Relaxed crystal structures

Tl2Pb(SeO4)2 (R-3m), relaxed in r2SCAN+rVV10:
{"group": "R-3m", "cell": {"a": 5.724, "c": 21.971}, "sites": [["Tl", "6c", 0, 0, 0.2002], ["Pb", "3a", 0, 0, 0], ["Se", "6c", 0, 0, 0.3965], ["O", "6c", 0, 0, 0.3218], ["O", "18h", 0.157, 0.843, 0.5779]]}

Pb3(PO4)2 (R-3m), relaxed in r2SCAN+rVV10:
{"group": "R-3m", "cell": {"a": 5.454, "c": 20.164}, "sites": [["Pb", "6c", 0, 0, 0.2111], ["Pb", "3a", 0, 0, 0], ["P", "6c", 0, 0, 0.4042], ["O", "6c", 0, 0, 0.3279], ["O", "18h", 0.1542, 0.8458, 0.5698]]}

Pb3(AsO4)2 (R-3m), relaxed in r2SCAN+rVV10:
{"group": "R-3m", "cell": {"a": 5.617, "c": 20.323}, "sites": [["Pb", "6c", 0, 0, 0.206], ["Pb", "3a", 0, 0, 0], ["As", "6c", 0, 0, 0.4048], ["O", "6c", 0, 0, 0.322], ["O", "18h", 0.164, 0.836, 0.5672]]}

PbBi2Si2O8 (R-3m), relaxed in r2SCAN+rVV10:
{"group": "R-3m", "cell": {"a": 5.404, "c": 19.248}, "sites": [["Bi", "6c", 0, 0, 0.209], ["Pb", "3a", 0, 0, 0], ["Si", "6c", 0, 0, 0.4077], ["O", "6c", 0, 0, 0.3231], ["O", "18h", 0.1636, 0.8364, 0.5631]]}

Pb2ThSi2O8 (R-3m), relaxed in r2SCAN+rVV10:
{"group": "R-3m", "cell": {"a": 5.414, "c": 20.232}, "sites": [["Pb", "6c", 0, 0, 0.2067], ["Th", "3a", 0, 0, 0], ["Si", "6c", 0, 0, 0.3986], ["O", "6c", 0, 0, 0.3187], ["O", "18h", 0.1647, 0.8353, 0.5765]]}

Pb2ThGe2O8 (R-3m), relaxed in r2SCAN+rVV10:
{"group": "R-3m", "cell": {"a": 5.595, "c": 20.161}, "sites": [["Pb", "6c", 0, 0, 0.2027], ["Th", "3a", 0, 0, 0], ["Ge", "6c", 0, 0, 0.3999], ["O", "6c", 0, 0, 0.3141], ["O", "18h", 0.1722, 0.8278, 0.5748]]}

Pb2ThGe2O8 (C2/m), relaxed in r2SCAN+rVV10:
{"group": "C2/m", "cell": {"a": 9.396, "b": 6.141, "c": 7.451, "beta": 118.45}, "sites": [["Th", "2a", 0, 0, 0], ["Pb", "4i", 0.2203, 0, 0.6159], ["Ge", "4i", 0.3991, 0, 0.1892], ["O", "4i", 0.237, 0, 0.9398], ["O", "4i", 0.2868, 0, 0.3186], ["O", "8j", 0.5368, 0.2162, 0.2353]]}

Pb2ThSi2O8 (C2/m), relaxed in r2SCAN+rVV10:
{"group": "C2/m", "cell": {"a": 9.054, "b": 5.971, "c": 7.367, "beta": 116.39}, "sites": [["Th", "2a", 0, 0, 0], ["Pb", "4i", 0.2227, 0, 0.6226], ["Si", "4i", 0.3968, 0, 0.1887], ["O", "4i", 0.2558, 0, 0.9544], ["O", "4i", 0.2847, 0, 0.309], ["O", "8j", 0.5231, 0.2135, 0.2367]]}

Pb2Si2PoO8 (R-3m), relaxed in r2SCAN+rVV10:
{"group": "R-3m", "cell": {"a": 5.425, "c": 20.304}, "sites": [["Pb", "6c", 0, 0, 0.2082], ["Po", "3a", 0, 0, 0], ["Si", "6c", 0, 0, 0.392], ["O", "6c", 0, 0, 0.3138], ["O", "18h", 0.1649, 0.8351, 0.582]]}

Pb2Si2PoO8 (C2/m), relaxed in r2SCAN+rVV10:
{"group": "C2/m", "cell": {"a": 8.863, "b": 5.788, "c": 7.268, "beta": 111.8}, "sites": [["Po", "2a", 0, 0, 0], ["Pb", "4i", 0.2195, 0, 0.6288], ["Si", "4i", 0.4002, 0, 0.2002], ["O", "4i", 0.253, 0, 0.9828], ["O", "4i", 0.3123, 0, 0.3575], ["O", "8j", 0.5251, 0.221, 0.2279]]}

Bi2ThB2O8 (R-3m), relaxed in r2SCAN+rVV10:
{"group": "R-3m", "cell": {"a": 5.024, "c": 19.691}, "sites": [["Bi", "6c", 0, 0, 0.2172], ["Th", "3a", 0, 0, 0], ["B", "6c", 0, 0, 0.405], ["O", "6c", 0, 0, 0.3258], ["O", "18h", 0.1581, 0.8419, 0.5725]]}

Bi2ZrB2O8 (R-3m), relaxed in r2SCAN+rVV10:
{"group": "R-3m", "cell": {"a": 4.931, "c": 19.556}, "sites": [["Bi", "6c", 0, 0, 0.2177], ["Zr", "3a", 0, 0, 0], ["B", "6c", 0, 0, 0.3967], ["O", "6c", 0, 0, 0.3219], ["O", "18h", 0.1619, 0.8381, 0.5802]]}

ThSb2O2(BO3)2 (R-3m), relaxed in r2SCAN+rVV10:
{"group": "R-3m", "cell": {"a": 4.905, "c": 22.188}, "sites": [["Sb", "6c", 0, 0, 0.2273], ["Th", "3a", 0, 0, 0], ["B", "6c", 0, 0, 0.4177], ["O", "6c", 0, 0, 0.3133], ["O", "18h", 0.1597, 0.8403, 0.5778]]}
